Relaxed surfaces of Hf2Ti3In3Co8 (Pm-3m)

Miller indices refer to the conventional cell with roughly a = 6.1 Å. A slab's termination, or an adsorbate's site, needn't be the most stable one. Unless it was free, the lattice is the bulk crystal's, which may come from another functional.

A (110) slab (48 Co, 12 Hf, 18 In and 18 Ti atoms), relaxed in r2SCAN with the first 32 atoms held:
96
Lattice="8.711 0 0 0 12.1788 0 0 0 25.9536" pbc="T T F"
In 2.178 0 11.92
In 6.533 0 11.92
Co 4.356 1.584 11.856
Ti 2.178 3.045 11.92
Ti 6.533 3.045 11.92
Co 4.356 4.505 11.856
In 2.178 6.089 11.92
In 6.533 6.089 11.92
Co 4.356 7.674 11.856
Ti 2.178 9.134 11.92
Ti 6.533 9.134 11.92
Co 4.356 10.594 11.856
Co 0 1.584 11.985
Co 0 4.505 11.985
Co 0 7.674 11.985
Co 0 10.594 11.985
Ti 0 0 14.098
Hf 4.356 0 14.098
Co 2.113 1.584 14.098
Co 6.598 1.584 14.098
Hf 0 3.045 14.098
In 4.356 3.045 14.098
Co 2.113 4.505 14.098
Co 6.598 4.505 14.098
Ti 0 6.089 14.098
Hf 4.356 6.089 14.098
Co 2.113 7.674 14.098
Co 6.598 7.674 14.098
Hf 0 9.134 14.098
In 4.356 9.134 14.098
Co 2.113 10.594 14.098
Co 6.598 10.594 14.098
In 2.209 0 7.427
In 6.502 0 7.427
In 2.209 6.089 7.427
In 6.502 6.089 7.427
Co 0 1.555 7.589
Co 0 4.534 7.589
Co 0 7.645 7.589
Co 0 10.624 7.589
Co 4.356 1.557 7.729
Ti 2.15 3.045 7.685
Ti 6.561 3.045 7.685
Co 4.356 4.533 7.729
Co 4.356 7.646 7.729
Ti 2.15 9.134 7.685
Ti 6.561 9.134 7.685
Co 4.356 10.622 7.729
Hf 0 0 9.695
Ti 4.356 0 9.705
Co 2.232 1.578 9.715
Co 6.479 1.578 9.715
Hf 4.356 3.045 9.738
Co 2.232 4.511 9.715
Co 6.479 4.511 9.715
Hf 0 6.089 9.695
Ti 4.356 6.089 9.705
Co 2.232 7.668 9.715
Co 6.479 7.668 9.715
Hf 4.356 9.134 9.738
Co 2.232 10.6 9.715
Co 6.479 10.6 9.715
In 0 3.045 9.778
In 0 9.134 9.778
In 2.177 0 16.218
In 6.534 0 16.218
In 2.177 6.089 16.218
In 6.534 6.089 16.218
Co 0 1.603 16.25
Ti 2.197 3.045 16.306
Ti 6.514 3.045 16.306
Co 0 4.487 16.25
Co 0 7.692 16.25
Ti 2.197 9.134 16.306
Ti 6.514 9.134 16.306
Co 0 10.576 16.25
Co 4.356 1.629 16.398
Co 4.356 4.46 16.398
Co 4.356 7.719 16.398
Co 4.356 10.55 16.398
Ti 4.356 0 18.295
Co 2.253 1.579 18.321
Co 6.458 1.579 18.321
Co 2.253 4.51 18.321
Co 6.458 4.51 18.321
Ti 4.356 6.089 18.295
Co 2.253 7.668 18.321
Co 6.458 7.668 18.321
Co 2.253 10.6 18.321
Co 6.458 10.6 18.321
Hf 0 0 18.361
Hf 0 6.089 18.361
In 0 3.045 18.672
Hf 4.356 3.045 18.67
In 0 9.134 18.672
Hf 4.356 9.134 18.67

A (111) slab (48 Co, 12 Hf, 18 In and 18 Ti atoms), relaxed in r2SCAN with the first 40 atoms held:
96
Lattice="8.711 0 0 0 14.9735 0 0 0 25.5224" pbc="T T F"
Co 4.356 0.059 10.937
Co 2.243 3.664 10.918
Co 6.468 3.664 10.918
Co 0 7.546 10.937
Co 2.113 11.151 10.918
Co 6.598 11.151 10.918
Co 4.356 7.471 11.043
Co 0 14.958 11.043
Ti 2.178 1.209 11.839
Ti 6.533 1.209 11.839
Hf 0 4.953 11.839
Ti 4.356 4.953 11.839
Ti 2.178 8.696 11.839
Ti 6.533 8.696 11.839
Ti 0 12.44 11.839
Hf 4.356 12.44 11.839
Co 4.356 2.435 12.636
Co 0 9.922 12.636
Co 0 2.36 12.742
Co 4.356 9.846 12.742
Co 2.243 6.242 12.761
Co 6.468 6.242 12.761
Co 2.113 13.728 12.761
Co 6.598 13.728 12.761
In 2.178 3.686 13.611
In 6.533 3.686 13.611
In 0 7.429 13.611
Hf 4.356 7.429 13.611
In 2.178 11.173 13.611
In 6.533 11.173 13.611
Hf 0 14.916 13.611
In 4.356 14.916 13.611
Co 2.113 1.13 14.46
Co 6.598 1.13 14.46
Co 4.356 5.012 14.48
Co 2.243 8.617 14.46
Co 6.468 8.617 14.46
Co 0 12.499 14.48
Co 0 4.937 14.585
Co 4.356 12.424 14.585
Co 0 9.934 7.65
Co 4.356 2.448 7.65
Hf 4.356 7.461 8.441
Hf 0 14.947 8.441
Ti 2.151 3.765 8.483
Ti 6.56 3.765 8.483
Ti 0 7.4 8.512
Ti 2.204 11.252 8.483
Ti 6.507 11.252 8.483
Ti 4.356 14.887 8.512
Co 2.253 1.277 9.204
Co 6.458 1.277 9.204
Co 4.356 4.871 9.177
Co 0 4.971 9.227
Co 2.103 8.764 9.204
Co 6.608 8.764 9.204
Co 0 12.358 9.177
Co 4.356 12.457 9.227
In 0 2.468 10.014
In 2.194 6.22 10.045
In 6.517 6.22 10.045
In 4.356 9.955 10.014
In 2.161 13.706 10.045
In 6.55 13.706 10.045
Hf 4.356 2.475 10.067
Hf 0 9.962 10.067
Ti 0 2.434 15.372
Hf 4.356 2.435 15.392
Ti 2.166 6.159 15.351
Ti 6.545 6.159 15.351
Hf 0 9.922 15.392
Ti 4.356 9.921 15.372
Ti 2.19 13.645 15.351
Ti 6.521 13.645 15.351
Co 4.356 7.445 16.209
Co 0 14.932 16.209
Co 2.103 3.718 16.279
Co 6.608 3.718 16.279
Co 0 7.222 16.316
Co 2.253 11.204 16.279
Co 6.458 11.204 16.279
Co 4.356 14.708 16.316
In 2.294 1.254 17.205
In 6.417 1.254 17.205
Hf 0 4.829 17.231
In 4.356 4.853 17.188
In 2.062 8.741 17.205
In 6.649 8.741 17.205
In 0 12.34 17.188
Hf 4.356 12.316 17.231
Co 0 2.322 17.611
Co 4.356 9.808 17.611
Co 2.168 6.215 17.696
Co 6.543 6.215 17.696
Co 2.188 13.701 17.696
Co 6.523 13.701 17.696

A (210) slab (32 Co, 8 Hf, 12 In and 12 Ti atoms, net moment 0.7 μB), relaxed in r2SCAN with the first 24 atoms held:
64
Lattice="6.1596 0 0 0 13.6478 0 0 0 25.9114" pbc="T T F"
Co 1.586 10.17 11.485
Co 4.574 10.17 11.485
Co 1.586 3.304 11.566
Co 4.574 3.304 11.566
Ti 0 1.327 12.241
Hf 3.08 1.327 12.241
In 0 8.151 12.241
Ti 3.08 8.151 12.241
Co 1.586 12.997 12.915
Co 4.574 12.997 12.915
Co 1.586 6.132 12.997
Co 4.574 6.132 12.997
In 0 4.044 13.615
Ti 3.08 4.044 13.615
Hf 0 10.868 13.615
In 3.08 10.868 13.615
Co 1.586 1.956 14.233
Co 4.574 1.956 14.233
Co 1.586 8.738 14.315
Co 4.574 8.738 14.315
Ti 0 6.761 14.989
Hf 3.08 6.761 14.989
In 0 13.585 14.989
Ti 3.08 13.585 14.989
Co 1.347 9.054 7.64
Co 4.812 9.054 7.64
In 0 6.811 8.003
In 3.08 13.609 8.105
Hf 0 13.568 8.242
Ti 3.08 6.922 8.29
Co 1.612 4.828 8.807
Co 4.547 4.828 8.807
Co 1.526 11.562 8.819
Co 4.634 11.562 8.819
In 0 2.75 9.366
Hf 3.08 9.626 9.388
Ti 3.08 2.744 9.538
Ti 0 9.527 9.544
Co 1.548 0.718 10.213
Co 4.611 0.718 10.213
Co 1.623 7.562 10.178
Co 4.537 7.562 10.178
Hf 0 5.444 10.829
In 3.08 5.43 10.927
Ti 3.08 12.236 10.883
In 0 12.253 10.915
Co 1.593 4.754 15.72
Co 4.566 4.754 15.72
Co 1.597 11.581 15.772
Co 4.563 11.581 15.772
Ti 3.08 9.541 16.243
Hf 0 2.66 16.364
In 0 9.408 16.4
In 3.08 2.585 16.458
Co 1.517 0.424 17.026
Co 4.642 0.424 17.026
Co 1.728 7.418 17.014
Co 4.432 7.418 17.014
Ti 3.08 5.407 17.621
Ti 0 12.119 17.614
In 0 5.529 17.795
Hf 3.08 12.243 17.888
Co 1.871 9.993 18.213
Co 4.289 9.993 18.213

A (221) slab (48 Co, 12 Hf, 18 In and 18 Ti atoms, net moment 2 μB), relaxed in r2SCAN with the first 40 atoms held:
96
Lattice="8.711 0 0 4.3555 12.9342 0 0 0 27.7759" pbc="T T F"
In 2.178 5 11.601
In 6.533 5 11.601
Ti 4.356 11.467 11.601
Hf 8.711 11.467 11.601
Co 2.113 0.025 12.135
Co 6.598 0.025 12.135
Co 4.356 6.514 12.074
Co 8.711 6.47 12.196
In 4.356 1.4 12.626
Hf 8.711 1.4 12.626
Ti 6.533 7.867 12.626
Ti 10.889 7.867 12.626
Co 2.113 2.775 13.118
Co 6.598 2.775 13.118
Co 4.356 9.264 13.057
Co 8.711 9.22 13.179
Hf 4.356 4.267 13.652
Ti 8.711 4.267 13.652
In 6.533 10.734 13.652
In 10.889 10.734 13.652
Co 4.356 12.248 14.124
Co 2.113 5.759 14.185
Co 6.598 5.759 14.185
Co 8.711 12.204 14.246
Ti 2.178 0.667 14.677
Ti 6.533 0.667 14.677
In 4.356 7.134 14.677
Hf 8.711 7.134 14.677
Co 8.711 2.064 15.108
Co 4.356 2.02 15.23
Co 6.598 8.509 15.169
Co 10.824 8.509 15.169
In 2.178 3.534 15.702
In 6.533 3.534 15.702
Hf 4.356 10.001 15.702
Ti 8.711 10.001 15.702
Co 8.711 5.047 16.175
Co 6.598 11.493 16.236
Co 10.824 11.493 16.236
Co 4.356 5.004 16.297
Hf 4.356 12.91 7.72
Ti 4.356 0.039 7.785
Co 2.244 1.479 8.192
Co 6.467 1.479 8.192
Co 4.356 7.921 8.215
Hf 4.356 2.978 8.316
In 8.711 2.968 8.308
Ti 6.553 9.384 8.674
Ti 10.869 9.384 8.674
Co 2.255 4.213 9.106
Co 6.456 4.213 9.106
Co 4.356 10.649 9.069
Co 8.711 10.765 9.075
Hf 8.711 5.742 9.56
In 6.522 12.18 9.559
In 10.9 12.18 9.559
Ti 4.356 5.689 9.657
Co 4.356 0.836 9.982
Co 6.457 7.19 10.013
Co 10.965 7.19 10.013
Co 8.711 0.772 10.095
In 8.711 8.553 10.514
Ti 2.203 2.163 10.564
Ti 6.508 2.163 10.564
Hf 4.356 8.569 10.564
Co 4.356 3.512 10.927
Co 6.481 9.956 11.034
Co 10.941 9.956 11.034
Co 8.711 3.494 11.068
Ti 2.192 6.39 16.727
Ti 6.519 6.39 16.727
In 4.356 12.877 16.662
Hf 8.711 12.87 16.725
Co 8.711 7.803 17.136
Co 2.218 1.29 17.191
Co 6.493 1.29 17.191
Co 4.356 7.739 17.341
Ti 4.356 2.799 17.677
Hf 8.711 2.791 17.766
In 6.563 9.291 17.818
In 10.859 9.291 17.818
Co 8.711 10.817 18.122
Co 4.356 10.764 18.22
Co 2.298 4.231 18.325
Co 6.413 4.231 18.325
Ti 6.502 12.188 18.651
Ti 10.92 12.188 18.651
In 8.711 5.615 18.804
Hf 4.356 5.666 18.873
Co 6.514 6.981 18.987
Co 10.908 6.981 18.987
Co 4.356 0.684 19.136
Co 8.711 0.551 19.187
In 2.088 1.993 19.862
In 6.623 1.993 19.862
Co 4.356 3.246 19.981
